Relaxed structures from a DFT study of an adlayer of IrCp on Ir(211)

They can include metastable forms and reference structures, such as a clean host or a free molecule. Learned potentials proposed many of the starting structures, and made any amorphous part.

A slab (C20H20Ir76), relaxed in rev-vdW-DF2 with the first 36 atoms held:
116
Lattice="10.5678 0 0 -2.1136 10.3543 0 0 0 27.5" pbc="T T F"
Ir 9.511 0.863 6
Ir 7.397 2.589 6
Ir 5.284 4.314 6
Ir 3.17 6.04 6
Ir 1.057 7.766 6
Ir -1.057 9.492 6
Ir 3.523 0 6.788
Ir 1.409 1.726 6.788
Ir -0.705 3.451 6.788
Ir 7.75 5.177 6.788
Ir 5.636 6.903 6.788
Ir 3.523 8.629 6.788
Ir 5.988 0.863 7.575
Ir 3.875 2.589 7.575
Ir 1.761 4.314 7.575
Ir -0.352 6.04 7.575
Ir 8.102 7.766 7.575
Ir 5.988 9.492 7.575
Ir 0 0 8.363
Ir 8.454 1.726 8.363
Ir 6.341 3.451 8.363
Ir 4.227 5.177 8.363
Ir 2.114 6.903 8.363
Ir 0 8.629 8.363
Ir 2.466 0.863 9.151
Ir 0.352 2.589 9.151
Ir 8.806 4.314 9.151
Ir 6.693 6.04 9.151
Ir 4.579 7.766 9.151
Ir 2.466 9.492 9.151
Ir 7.045 0 9.938
Ir 4.932 1.726 9.938
Ir 2.818 3.451 9.938
Ir 0.705 5.177 9.938
Ir -1.409 6.903 9.938
Ir 7.045 8.629 9.938
Ir 9.495 0.84 10.72
Ir 7.376 2.583 10.7
Ir 5.268 4.296 10.717
Ir 3.171 6.023 10.699
Ir 1.044 7.75 10.711
Ir -1.068 9.481 10.694
Ir 1.395 1.698 11.481
Ir 9.852 3.412 11.458
Ir 7.721 5.166 11.481
Ir 5.637 6.871 11.499
Ir 3.501 8.603 11.479
Ir 1.388 10.33 11.479
Ir -0.342 6.038 12.216
Ir 5.992 9.476 12.245
Ir 5.992 0.85 12.265
Ir 3.875 2.581 12.271
Ir 1.768 4.308 12.257
Ir 8.101 7.793 12.269
Ir 8.454 1.737 13.106
Ir 6.38 3.437 13.12
Ir 4.21 5.209 13.104
Ir 2.15 6.909 13.134
Ir -0.009 8.662 13.142
Ir -2.097 10.35 13.188
Ir 2.472 0.865 13.809
Ir 0.361 2.578 13.801
Ir 8.845 4.315 13.76
Ir 4.597 7.795 13.803
Ir 2.459 9.494 13.819
Ir 6.711 6.001 13.998
Ir 0.697 5.123 14.492
Ir -1.373 6.823 14.459
Ir 4.891 10.325 14.51
Ir 4.92 1.696 14.65
Ir 7.008 8.604 14.596
Ir 2.778 3.404 14.663
Ir 5.162 4.236 15.279
Ir 9.353 0.906 15.421
Ir 0.972 7.664 15.386
C 7.158 6.115 16.156
H 8.152 5.669 16.341
H -0.063 3.453 16.541
C 7.022 7.584 16.477
H 7.801 3.069 16.646
H 1.694 10.193 16.683
C 9.99 2.544 16.847
C 6.043 5.37 16.833
C 8.572 2.355 16.928
Ir 3.936 2.618 16.872
H 3.453 8.153 16.866
C 1.452 9.166 16.947
H 7.903 8.01 16.986
C 2.391 8.082 17.063
H -0.788 9.21 17.14
H 1.137 1.158 17.187
C 0.063 1.314 17.223
C 5.761 7.666 17.232
C 0.141 8.65 17.197
C 8.338 1.016 17.392
C 5.206 6.439 17.412
C 1.665 6.892 17.378
H 6.359 4.587 17.539
H 2.077 5.89 17.479
C 0.27 7.241 17.45
C 9.613 0.379 17.587
H 7.359 0.577 17.562
H 5.341 8.606 17.592
H -0.544 6.553 17.666
H 4.263 6.258 17.921
H 7.649 9.725 17.959
H 5.129 0.451 18.57
H 2.44 0.583 18.626
C 4.54 1.361 18.648
C 3.111 1.434 18.661
C 5.054 2.686 18.795
C 2.736 2.809 18.782
H 1.72 3.193 18.824
H 6.105 2.957 18.856
C 3.934 3.584 18.881
H 3.993 4.656 19.033

A slab (C20H20Ir76), relaxed in rev-vdW-DF2 with the first 36 atoms held:
116
Lattice="10.5678 0 0 -2.1136 10.3543 0 0 0 27.5" pbc="T T F"
Ir 9.511 0.863 6
Ir 7.397 2.589 6
Ir 5.284 4.314 6
Ir 3.17 6.04 6
Ir 1.057 7.766 6
Ir -1.057 9.492 6
Ir 3.523 0 6.788
Ir 1.409 1.726 6.788
Ir -0.705 3.451 6.788
Ir 7.75 5.177 6.788
Ir 5.636 6.903 6.788
Ir 3.523 8.629 6.788
Ir 5.988 0.863 7.575
Ir 3.875 2.589 7.575
Ir 1.761 4.314 7.575
Ir -0.352 6.04 7.575
Ir 8.102 7.766 7.575
Ir 5.988 9.492 7.575
Ir 0 0 8.363
Ir 8.454 1.726 8.363
Ir 6.341 3.451 8.363
Ir 4.227 5.177 8.363
Ir 2.114 6.903 8.363
Ir 0 8.629 8.363
Ir 2.466 0.863 9.151
Ir 0.352 2.589 9.151
Ir 8.806 4.314 9.151
Ir 6.693 6.04 9.151
Ir 4.579 7.766 9.151
Ir 2.466 9.492 9.151
Ir 7.045 0 9.938
Ir 4.932 1.726 9.938
Ir 2.818 3.451 9.938
Ir 0.705 5.177 9.938
Ir -1.409 6.903 9.938
Ir 7.045 8.629 9.938
Ir 9.495 0.84 10.72
Ir 7.375 2.584 10.7
Ir 5.267 4.296 10.717
Ir 3.17 6.023 10.699
Ir 1.044 7.75 10.711
Ir -1.068 9.481 10.694
Ir 1.395 1.698 11.481
Ir 9.851 3.413 11.458
Ir 7.721 5.167 11.481
Ir 5.637 6.872 11.499
Ir 3.501 8.603 11.479
Ir 1.388 10.33 11.48
Ir -0.343 6.038 12.216
Ir 5.991 9.476 12.245
Ir 5.991 0.851 12.264
Ir 3.875 2.581 12.271
Ir 1.767 4.309 12.257
Ir 8.1 7.793 12.269
Ir 8.453 1.738 13.106
Ir 6.379 3.437 13.12
Ir 4.209 5.209 13.104
Ir 2.149 6.91 13.135
Ir -0.01 8.662 13.141
Ir -2.098 10.351 13.188
Ir 2.471 0.866 13.809
Ir 0.36 2.579 13.802
Ir 8.845 4.316 13.76
Ir 4.596 7.795 13.803
Ir 2.458 9.494 13.819
Ir 6.71 6.002 13.999
Ir 0.696 5.124 14.493
Ir -1.375 6.823 14.459
Ir 4.889 10.326 14.509
Ir 4.919 1.696 14.649
Ir 7.008 8.606 14.595
Ir 2.777 3.404 14.664
Ir 5.161 4.237 15.278
Ir 9.351 0.909 15.421
Ir 0.967 7.667 15.387
C 7.149 6.12 16.159
H 8.143 5.675 16.346
H -0.041 3.445 16.544
C 7.012 7.589 16.477
H 7.818 3.099 16.625
H 1.65 10.206 16.682
C 9.998 2.543 16.848
C 6.031 5.376 16.833
C 8.576 2.374 16.917
Ir 3.938 2.617 16.872
H 3.433 8.188 16.883
C 1.418 9.177 16.947
H 7.889 8.015 16.992
C 2.37 8.105 17.072
H -0.823 9.196 17.126
H 1.121 1.135 17.211
C 0.05 1.306 17.233
C 5.745 7.673 17.222
C 0.112 8.647 17.191
C 8.319 1.041 17.382
C 5.189 6.447 17.402
C 1.657 6.907 17.385
C 0.257 7.239 17.447
H 7.332 0.617 17.544
H 6.345 4.596 17.545
H 2.078 5.91 17.492
C 9.583 0.386 17.591
H 5.324 8.615 17.576
H -0.55 6.542 17.659
H 4.241 6.265 17.902
H 7.602 9.731 17.966
H 5.112 0.434 18.562
H 2.427 0.603 18.64
C 4.537 1.352 18.644
C 3.11 1.445 18.668
C 5.072 2.669 18.786
C 2.755 2.825 18.79
H 6.127 2.926 18.838
H 1.744 3.223 18.839
C 3.965 3.583 18.88
H 4.041 4.654 19.03

A slab (C20H20Ir76), relaxed in rev-vdW-DF2 with the first 36 atoms held:
116
Lattice="10.5678 0 0 -2.1136 10.3543 0 0 0 27.5" pbc="T T F"
Ir 9.511 0.863 6
Ir 7.397 2.589 6
Ir 5.284 4.314 6
Ir 3.17 6.04 6
Ir 1.057 7.766 6
Ir -1.057 9.492 6
Ir 3.523 0 6.788
Ir 1.409 1.726 6.788
Ir -0.705 3.451 6.788
Ir 7.75 5.177 6.788
Ir 5.636 6.903 6.788
Ir 3.523 8.629 6.788
Ir 5.988 0.863 7.575
Ir 3.875 2.589 7.575
Ir 1.761 4.314 7.575
Ir -0.352 6.04 7.575
Ir 8.102 7.766 7.575
Ir 5.988 9.492 7.575
Ir 0 0 8.363
Ir 8.454 1.726 8.363
Ir 6.341 3.451 8.363
Ir 4.227 5.177 8.363
Ir 2.114 6.903 8.363
Ir 0 8.629 8.363
Ir 2.466 0.863 9.151
Ir 0.352 2.589 9.151
Ir 8.806 4.314 9.151
Ir 6.693 6.04 9.151
Ir 4.579 7.766 9.151
Ir 2.466 9.492 9.151
Ir 7.045 0 9.938
Ir 4.932 1.726 9.938
Ir 2.818 3.451 9.938
Ir 0.705 5.177 9.938
Ir -1.409 6.903 9.938
Ir 7.045 8.629 9.938
Ir 9.496 0.845 10.718
Ir 7.38 2.579 10.7
Ir 5.267 4.293 10.72
Ir 3.165 6.02 10.701
Ir 1.043 7.747 10.718
Ir -1.065 9.48 10.699
Ir 1.393 1.703 11.48
Ir 9.842 3.422 11.467
Ir 7.729 5.167 11.475
Ir 5.631 6.879 11.476
Ir 3.498 8.601 11.467
Ir 1.389 10.333 11.48
Ir -0.358 6.035 12.232
Ir 5.985 9.484 12.232
Ir 5.989 0.858 12.258
Ir 3.881 2.594 12.28
Ir 1.76 4.311 12.26
Ir 8.12 7.785 12.273
Ir 8.454 1.752 13.135
Ir 6.345 3.436 13.13
Ir 4.212 5.175 13.133
Ir 2.14 6.907 13.131
Ir -0.012 8.648 13.161
Ir -2.088 10.346 13.155
Ir 2.47 0.869 13.814
Ir 0.357 2.583 13.816
Ir 8.807 4.324 13.779
Ir 6.657 5.994 13.786
Ir 4.588 7.767 13.778
Ir 2.459 9.496 13.819
Ir 0.665 5.122 14.49
Ir 4.885 10.302 14.494
Ir 4.902 1.687 14.614
Ir 2.787 3.405 14.629
Ir -1.379 6.854 14.581
Ir 6.994 8.652 14.574
Ir 9.388 0.82 15.402
Ir 1.047 7.625 15.405
Ir 7.279 6.779 16.215
H 6.387 4.076 16.617
Ir 3.78 2.439 16.699
H -0.03 3.272 16.65
H 3.696 8.011 16.66
H 4.567 5.965 16.821
H 1.958 10.07 16.769
H 1.284 0.955 16.945
C 10.08 2.321 16.921
H 7.874 2.783 16.976
C 2.65 7.93 16.953
C 1.723 9.033 17.001
C 0.216 1.077 17.109
C 8.682 2.072 17.109
C 6.531 4.979 17.208
H 2.325 5.718 17.25
C 5.531 6.008 17.321
C 1.934 6.733 17.262
C 8.525 0.684 17.441
C 0.435 8.52 17.357
H -0.487 9.084 17.449
C 9.828 0.074 17.462
C 0.56 7.096 17.497
H 7.577 0.184 17.627
H 7.91 9.371 17.626
H -0.252 6.411 17.719
C 7.69 5.399 17.937
H 8.616 4.84 18.049
C 6.084 7.083 18.086
H 5.584 8.013 18.343
C 7.426 6.713 18.455
H 5.159 0.543 18.632
C 3.091 1.425 18.616
C 4.521 1.422 18.631
C 4.951 2.773 18.59
H 5.981 3.112 18.613
C 3.781 3.621 18.608
H 3.792 4.706 18.644
H 2.463 0.541 18.654
C 2.633 2.784 18.652
H 1.596 3.107 18.675
H 8.109 7.309 19.057

A slab (C25H25Ir77), relaxed in rev-vdW-DF2 with the first 36 atoms held:
127
Lattice="10.5678 0 0 -2.1136 10.3543 0 0 0 27.5" pbc="T T F"
Ir 9.511 0.863 6
Ir 7.397 2.589 6
Ir 5.284 4.314 6
Ir 3.17 6.04 6
Ir 1.057 7.766 6
Ir -1.057 9.492 6
Ir 3.523 0 6.788
Ir 1.409 1.726 6.788
Ir -0.705 3.451 6.788
Ir 7.75 5.177 6.788
Ir 5.636 6.903 6.788
Ir 3.523 8.629 6.788
Ir 5.988 0.863 7.575
Ir 3.875 2.589 7.575
Ir 1.761 4.314 7.575
Ir -0.352 6.04 7.575
Ir 8.102 7.766 7.575
Ir 5.988 9.492 7.575
Ir 0 0 8.363
Ir 8.454 1.726 8.363
Ir 6.341 3.451 8.363
Ir 4.227 5.177 8.363
Ir 2.114 6.903 8.363
Ir 0 8.629 8.363
Ir 2.466 0.863 9.151
Ir 0.352 2.589 9.151
Ir 8.806 4.314 9.151
Ir 6.693 6.04 9.151
Ir 4.579 7.766 9.151
Ir 2.466 9.492 9.151
Ir 7.045 0 9.938
Ir 4.932 1.726 9.938
Ir 2.818 3.451 9.938
Ir 0.705 5.177 9.938
Ir -1.409 6.903 9.938
Ir 7.045 8.629 9.938
Ir 9.502 0.857 10.689
Ir 7.4 2.582 10.704
Ir 5.278 4.304 10.692
Ir 3.159 6.03 10.713
Ir 1.045 7.758 10.71
Ir -1.073 9.475 10.715
Ir 1.394 1.696 11.511
Ir 9.835 3.446 11.519
Ir 7.75 5.174 11.475
Ir 5.614 6.891 11.473
Ir 3.502 8.614 11.485
Ir 1.379 10.347 11.505
Ir 1.743 4.303 12.221
Ir 5.984 0.852 12.254
Ir 3.895 2.591 12.263
Ir -0.332 6.041 12.28
Ir 8.087 7.774 12.264
Ir 5.966 9.492 12.295
Ir 10.543 0.017 13.097
Ir 8.475 1.698 13.068
Ir 6.366 3.498 13.059
Ir 4.254 5.181 13.114
Ir 0.024 8.592 13.081
Ir 2.12 6.902 13.168
Ir 6.692 6.056 13.785
Ir 4.574 7.76 13.811
Ir 2.449 9.457 13.814
Ir 0.342 2.597 13.867
Ir 2.409 0.884 13.987
Ir 8.769 4.356 14.008
Ir 4.936 1.69 14.543
Ir 2.797 3.449 14.464
Ir 0.712 5.131 14.554
Ir 9.088 6.921 14.598
Ir 4.925 10.314 14.619
Ir 7.003 8.602 14.665
Ir 7.367 2.495 15.297
Ir -1.159 9.403 15.281
Ir 3.234 5.857 15.434
C 1.94 9.366 15.884
C 4.131 0.493 16.005
C -0.06 2.589 15.967
C -0.045 4.097 16.207
C 9.065 4.42 16.243
C 2.764 0.95 16.271
H 5.9 2.757 16.329
H 2.794 8.807 16.26
H 0.752 2.029 16.43
H 5.983 5.568 16.362
C 9.194 2.113 16.495
C 0.631 8.983 16.478
H 2.607 1.968 16.641
H 8.756 5.408 16.577
H 4.855 7.975 16.736
C 4.989 5.737 16.775
H 9.124 1.11 16.921
C 8.415 3.261 16.895
Ir 8.051 7.887 16.897
H 0.505 8.007 16.946
C -0.082 10.181 16.883
Ir 5.824 1.176 17.019
C 4.372 7.027 16.965
H 0.489 4.394 17.129
H 4.231 3.664 17.174
C 4.059 4.738 17.196
C 3.064 6.813 17.51
C 2.866 5.405 17.624
H 7.842 3.37 17.816
H 2.345 7.566 17.808
H -0.696 10.317 17.775
H 1.976 4.919 18.014
H 7.208 5.38 18.359
H -0.725 6.051 18.456
C 7.613 6.37 18.544
H 4.844 9.214 18.543
C 9.001 6.724 18.605
H 2.158 9.572 18.674
C 4.329 10.148 18.726
C 6.846 7.548 18.784
C 2.918 10.338 18.801
C 7.066 1.069 18.915
H 8.134 1.266 18.907
H 5.766 7.572 18.867
C -1.482 8.117 18.879
C 4.77 1.374 19.038
C 7.753 8.642 18.979
H -0.561 8.679 18.997
H 3.791 1.833 19.148
C 6.032 2.04 19.115
H 7.486 9.67 19.206
H 6.172 3.104 19.29

A slab (C25H25Ir77), relaxed in rev-vdW-DF2 with the first 36 atoms held:
127
Lattice="10.5678 0 0 -2.1136 10.3543 0 0 0 27.5" pbc="T T F"
Ir 9.511 0.863 6
Ir 7.397 2.589 6
Ir 5.284 4.314 6
Ir 3.17 6.04 6
Ir 1.057 7.766 6
Ir -1.057 9.492 6
Ir 3.523 0 6.788
Ir 1.409 1.726 6.788
Ir -0.705 3.451 6.788
Ir 7.75 5.177 6.788
Ir 5.636 6.903 6.788
Ir 3.523 8.629 6.788
Ir 5.988 0.863 7.575
Ir 3.875 2.589 7.575
Ir 1.761 4.314 7.575
Ir -0.352 6.04 7.575
Ir 8.102 7.766 7.575
Ir 5.988 9.492 7.575
Ir 0 0 8.363
Ir 8.454 1.726 8.363
Ir 6.341 3.451 8.363
Ir 4.227 5.177 8.363
Ir 2.114 6.903 8.363
Ir 0 8.629 8.363
Ir 2.466 0.863 9.151
Ir 0.352 2.589 9.151
Ir 8.806 4.314 9.151
Ir 6.693 6.04 9.151
Ir 4.579 7.766 9.151
Ir 2.466 9.492 9.151
Ir 7.045 0 9.938
Ir 4.932 1.726 9.938
Ir 2.818 3.451 9.938
Ir 0.705 5.177 9.938
Ir -1.409 6.903 9.938
Ir 7.045 8.629 9.938
Ir 9.508 0.851 10.681
Ir 7.388 2.582 10.707
Ir 5.272 4.309 10.705
Ir 3.149 6.025 10.722
Ir 1.046 7.757 10.7
Ir -1.055 9.484 10.709
Ir 1.401 1.71 11.485
Ir 9.838 3.439 11.478
Ir 7.742 5.166 11.483
Ir 5.613 6.887 11.493
Ir 3.506 8.599 11.507
Ir 1.381 10.344 11.523
Ir 5.974 0.85 12.216
Ir 5.992 9.486 12.241
Ir 3.886 2.596 12.276
Ir 1.742 4.322 12.271
Ir -0.348 6.041 12.29
Ir 8.106 7.758 12.261
Ir 0.006 0.033 13.102
Ir 8.477 1.733 13.089
Ir 6.35 3.469 13.138
Ir 4.247 5.145 13.072
Ir 0.033 8.602 13.06
Ir 2.092 6.913 13.152
Ir 0.343 2.597 13.787
Ir 8.797 4.328 13.822
Ir 6.689 6.074 13.819
Ir 2.472 9.496 13.869
Ir 2.438 0.905 14.001
Ir 4.569 7.748 13.954
Ir 4.94 1.676 14.52
Ir 4.927 10.306 14.454
Ir 2.696 3.444 14.603
Ir 7.124 8.712 14.585
Ir 0.645 5.163 14.663
Ir 9.106 6.85 14.709
Ir -1.046 9.394 15.281
Ir 7.432 2.393 15.369
Ir 3.117 5.902 15.359
C 5.973 6.081 15.756
H 5.245 3.961 15.97
C 5.141 7.327 16.04
C 2.117 9.554 15.994
C 4.219 0.71 16.214
C 5.054 5.014 16.156
C 2.759 1.021 16.254
H 6.909 6.072 16.348
H 5.694 8.237 16.334
H -0.606 3.229 16.446
H 2.979 9.025 16.411
C 0.818 9.066 16.538
H 2.445 2.005 16.622
H 9.322 0.603 16.678
C 9.01 2.83 16.786
C 8.684 1.45 16.934
Ir 8.228 7.995 16.942
C -0.004 10.201 16.879
Ir 1.478 4.58 16.966
C 4.097 6.907 16.998
H 0.736 8.07 16.977
H 4.759 1.04 17.124
C 7.864 3.62 17.178
H 7.829 4.706 17.175
C 4.242 5.494 17.205
C 7.317 1.384 17.372
H 6.747 0.474 17.542
C 6.825 2.721 17.551
H 3.537 7.573 17.656
H -0.612 10.307 17.778
H 5.825 2.988 17.883
H 3.871 4.879 18
H 0.519 2.143 18.338
H 9.523 4.355 18.425
H 5.777 8.967 18.411
C 0.845 3.154 18.561
C 0.019 4.325 18.587
H 6.261 6.311 18.608
C 6.742 8.506 18.598
C 6.996 7.105 18.71
C 7.967 9.207 18.814
H 8.08 10.288 18.833
C 0.845 5.441 18.937
C 8.392 6.934 18.939
H 3.025 2.879 19.048
C 2.165 3.542 18.969
H 0.531 6.474 19.041
C -1.567 8.232 19.009
H 8.887 5.99 19.117
C 2.145 4.936 19.228
H -0.522 8.448 19.217
H 2.981 5.551 19.546

A slab (C25H25Ir77), relaxed in rev-vdW-DF2 with the first 36 atoms held:
127
Lattice="10.5678 0 0 -2.1136 10.3543 0 0 0 27.5" pbc="T T F"
Ir 9.511 0.863 6
Ir 7.397 2.589 6
Ir 5.284 4.314 6
Ir 3.17 6.04 6
Ir 1.057 7.766 6
Ir -1.057 9.492 6
Ir 3.523 0 6.788
Ir 1.409 1.726 6.788
Ir -0.705 3.451 6.788
Ir 7.75 5.177 6.788
Ir 5.636 6.903 6.788
Ir 3.523 8.629 6.788
Ir 5.988 0.863 7.575
Ir 3.875 2.589 7.575
Ir 1.761 4.314 7.575
Ir -0.352 6.04 7.575
Ir 8.102 7.766 7.575
Ir 5.988 9.492 7.575
Ir 0 0 8.363
Ir 8.454 1.726 8.363
Ir 6.341 3.451 8.363
Ir 4.227 5.177 8.363
Ir 2.114 6.903 8.363
Ir 0 8.629 8.363
Ir 2.466 0.863 9.151
Ir 0.352 2.589 9.151
Ir 8.806 4.314 9.151
Ir 6.693 6.04 9.151
Ir 4.579 7.766 9.151
Ir 2.466 9.492 9.151
Ir 7.045 0 9.938
Ir 4.932 1.726 9.938
Ir 2.818 3.451 9.938
Ir 0.705 5.177 9.938
Ir -1.409 6.903 9.938
Ir 7.045 8.629 9.938
Ir 9.506 0.84 10.7
Ir 7.388 2.563 10.719
Ir 5.279 4.294 10.709
Ir 3.157 6.023 10.715
Ir 1.045 7.763 10.696
Ir -1.073 9.47 10.719
Ir 1.403 1.692 11.478
Ir 9.844 3.427 11.462
Ir 7.732 5.158 11.478
Ir 5.619 6.875 11.482
Ir 3.508 8.608 11.469
Ir 1.383 10.346 11.476
Ir 1.764 4.313 12.233
Ir -0.344 6.044 12.239
Ir 5.979 0.865 12.262
Ir 3.88 2.617 12.268
Ir 8.11 7.779 12.279
Ir 5.978 9.491 12.285
Ir 8.501 1.716 13.146
Ir 6.321 3.473 13.127
Ir 2.118 6.925 13.122
Ir 0.007 8.613 13.129
Ir 8.452 10.347 13.123
Ir 4.252 5.173 13.175
Ir 2.465 0.849 13.807
Ir 0.366 2.598 13.769
Ir 8.8 4.296 13.81
Ir 6.707 6.056 13.814
Ir 4.582 7.759 13.814
Ir 2.463 9.485 13.773
Ir 0.657 5.124 14.484
Ir 4.913 10.332 14.543
Ir 4.889 1.643 14.614
Ir 2.779 3.446 14.566
Ir 9.151 6.83 14.586
Ir 7.015 8.573 14.642
Ir 7.367 2.508 15.328
Ir 3.036 6.022 15.396
H 0.06 1.642 16.032
H 6.789 5.014 16.31
Ir 3.096 1.6 16.457
H 1.65 8.307 16.545
H -0.845 9.655 16.489
H 4.369 8.432 16.563
H 9.237 3.926 16.658
Ir 7.949 7.476 16.659
C 0.821 1.47 16.797
C 6.973 4.051 16.785
C 3.765 7.573 16.841
C 2.33 7.518 16.868
C 1.473 0.217 17.042
C 8.297 3.48 16.985
Ir 5.608 1.536 17.078
H 5.327 6.047 17.297
C 1.956 6.21 17.324
C 4.273 6.296 17.251
H 0.936 5.858 17.436
C 3.159 5.454 17.555
C 1.359 2.436 17.693
H 1.098 3.49 17.707
C 6.079 3.447 17.8
H 3.209 4.413 17.859
C 8.173 2.462 17.988
H 2.814 9.622 18.041
H 5.504 9.67 18.007
C 2.35 0.394 18.163
H 5.203 3.961 18.194
H -0.216 8.142 18.167
H 8.971 1.79 18.3
H -0.918 5.537 18.303
C -1.22 7.767 18.331
C 8.994 6.391 18.429
C 2.306 1.78 18.544
C 6.877 2.523 18.585
C 8.151 8.556 18.566
H 8.096 9.64 18.613
H 0.841 9.982 18.633
C 3.425 10.335 18.608
C 7.596 6.324 18.676
H 7.025 5.411 18.803
C 7.078 7.645 18.792
C 4.836 9.958 18.818
H 6.048 7.901 19.013
H 2.875 2.244 19.345
H 6.629 2.155 19.577
C 5.056 0.331 19.957
C 5.157 10.121 20.139
H 4.037 0.599 20.222
H 6.136 9.966 20.592
C 6.089 0.211 20.849
H 6.037 0.411 21.919

A slab (C30H30Ir78), relaxed in rev-vdW-DF2 with the first 36 atoms held:
138
Lattice="10.5678 0 0 -2.1136 10.3543 0 0 0 27.5" pbc="T T F"
Ir 9.511 0.863 6
Ir 7.397 2.589 6
Ir 5.284 4.314 6
Ir 3.17 6.04 6
Ir 1.057 7.766 6
Ir -1.057 9.492 6
Ir 3.523 0 6.788
Ir 1.409 1.726 6.788
Ir -0.705 3.451 6.788
Ir 7.75 5.177 6.788
Ir 5.636 6.903 6.788
Ir 3.523 8.629 6.788
Ir 5.988 0.863 7.575
Ir 3.875 2.589 7.575
Ir 1.761 4.314 7.575
Ir -0.352 6.04 7.575
Ir 8.102 7.766 7.575
Ir 5.988 9.492 7.575
Ir 0 0 8.363
Ir 8.454 1.726 8.363
Ir 6.341 3.451 8.363
Ir 4.227 5.177 8.363
Ir 2.114 6.903 8.363
Ir 0 8.629 8.363
Ir 2.466 0.863 9.151
Ir 0.352 2.589 9.151
Ir 8.806 4.314 9.151
Ir 6.693 6.04 9.151
Ir 4.579 7.766 9.151
Ir 2.466 9.492 9.151
Ir 7.045 0 9.938
Ir 4.932 1.726 9.938
Ir 2.818 3.451 9.938
Ir 0.705 5.177 9.938
Ir -1.409 6.903 9.938
Ir 7.045 8.629 9.938
Ir 9.497 0.852 10.704
Ir 7.389 2.58 10.705
Ir 5.27 4.303 10.704
Ir 3.162 6.032 10.705
Ir 1.043 7.755 10.705
Ir -1.065 9.483 10.705
Ir 1.398 1.707 11.498
Ir 9.846 3.429 11.492
Ir 7.739 5.159 11.498
Ir 5.619 6.88 11.492
Ir 3.512 8.61 11.498
Ir 1.392 10.332 11.492
Ir 5.984 0.869 12.262
Ir 3.868 2.578 12.28
Ir 1.757 4.32 12.262
Ir -0.359 6.03 12.281
Ir 8.098 7.771 12.261
Ir 5.982 9.481 12.28
Ir 10.559 0.037 13.1
Ir 8.47 1.714 13.088
Ir 6.332 3.488 13.099
Ir 4.243 5.166 13.088
Ir 2.105 6.94 13.1
Ir 0.015 8.617 13.089
Ir 2.451 0.887 13.826
Ir 0.346 2.611 13.84
Ir 8.792 4.339 13.827
Ir 6.686 6.063 13.841
Ir 4.565 7.791 13.826
Ir 2.459 9.514 13.84
Ir 4.947 1.769 14.596
Ir 2.795 3.438 14.626
Ir 0.721 5.22 14.597
Ir 9.135 6.889 14.627
Ir 7.061 8.672 14.595
Ir 4.908 10.342 14.626
Ir 7.314 2.45 15.33
Ir 3.088 5.901 15.33
Ir -1.141 9.352 15.331
C -0.223 2.482 15.816
C 6.116 5.939 15.813
C 1.89 9.388 15.816
H 0.786 2.975 16.194
C 9.188 3.347 16.178
H 7.133 6.438 16.191
C 4.959 6.803 16.177
H 2.9 9.884 16.193
C 0.732 10.252 16.178
H 2.971 0.976 16.295
H 9.315 4.426 16.295
H 5.084 7.882 16.293
H 0.338 0.478 16.637
C 10.178 1.282 16.591
H 6.685 3.937 16.633
C 5.955 4.74 16.592
H 2.453 7.383 16.634
C 1.725 8.188 16.591
Ir 5.903 1.021 16.944
Ir 1.678 4.472 16.945
Ir 8.016 7.917 16.943
C 8.394 2.615 17.144
C 4.168 6.07 17.145
C -0.06 9.519 17.145
C 9.054 1.337 17.351
C 4.832 4.794 17.353
C 0.602 8.242 17.352
H 8.679 0.565 17.999
H 7.872 3.128 17.953
H 4.459 4.02 18.001
H 3.645 6.581 17.953
H 0.228 7.468 17.999
H -0.582 10.031 17.953
H 3.636 2.25 18.2
H -0.592 5.696 18.2
H 5.748 9.147 18.202
C 4.491 1.67 18.532
H -0.494 3.007 18.508
C 0.264 5.117 18.531
H 5.849 6.459 18.51
C 6.604 8.57 18.534
H 1.617 9.916 18.508
C 4.535 0.257 18.687
C 0.31 3.704 18.686
C 6.652 7.157 18.689
C 5.793 2.168 18.878
H 6.087 3.212 18.927
C 1.565 5.617 18.878
H 1.857 6.662 18.927
C 7.905 9.07 18.877
H 8.198 10.115 18.923
C 1.62 3.327 19.082
C 7.963 6.781 19.085
C 3.732 10.233 19.083
C 6.615 1.058 19.244
C 2.388 4.508 19.243
C 8.73 7.962 19.243
H 1.94 2.309 19.288
H 8.283 5.764 19.293
H 4.05 9.214 19.289
H 7.638 1.119 19.599
H 3.412 4.57 19.598
H -0.814 8.025 19.597
